Relaxed structures from a DFT study of the gas-phase addition Ta((CH3)3CN)(N(CH3)2)3 + SiH4 → TaH(SiH3NC(CH3)3)(N(CH3)2)3

They can include metastable forms and fragments. Learned potentials proposed many of the starting structures.

A free molecule (10 C, 31 H, 4 N, 1 Si and 1 Ta atoms, singlet), relaxed in ωB97X-D3(BJ):
47
pbc="F F F"
Ta -0.323 0.441 0.718
C 2.727 -1.034 -1.715
H 3.348 -1.61 -1.011
H 3.033 -1.304 -2.739
H 2.935 0.035 -1.561
C 1.234 -1.323 -1.495
C 0.419 -0.467 -2.469
H -0.662 -0.631 -2.34
H 0.627 0.6 -2.307
H 0.681 -0.71 -3.51
C 0.952 -2.811 -1.748
H 1.558 -3.446 -1.081
H -0.109 -3.041 -1.565
H 1.198 -3.09 -2.785
N 0.864 -0.981 -0.112
Si 1.347 -1.841 1.282
H 0.908 -0.883 2.356
H 2.816 -2.026 1.425
H 0.685 -3.152 1.512
C -2.25 -1.725 0.293
H -3.356 -1.714 0.248
H -1.887 -1.405 -0.697
H -1.927 -2.775 0.44
N -1.75 -0.852 1.342
C -2.308 -1.202 2.629
H -2.078 -2.253 2.898
H -3.412 -1.1 2.634
H -1.896 -0.546 3.407
C -2.959 1.495 -0.453
H -3.331 0.801 0.31
H -3.396 2.492 -0.254
H -3.324 1.166 -1.445
N -1.505 1.558 -0.422
C -1.01 2.554 -1.363
H -1.29 2.295 -2.401
H -1.439 3.549 -1.141
H 0.084 2.632 -1.304
C 2.543 1.551 1.164
H 2.834 0.594 0.712
H 3.179 2.343 0.723
H 2.776 1.507 2.246
N 1.138 1.829 0.924
C 0.788 3.141 1.449
H 0.987 3.214 2.535
H 1.373 3.933 0.943
H -0.28 3.353 1.293
H -0.542 0.838 2.435
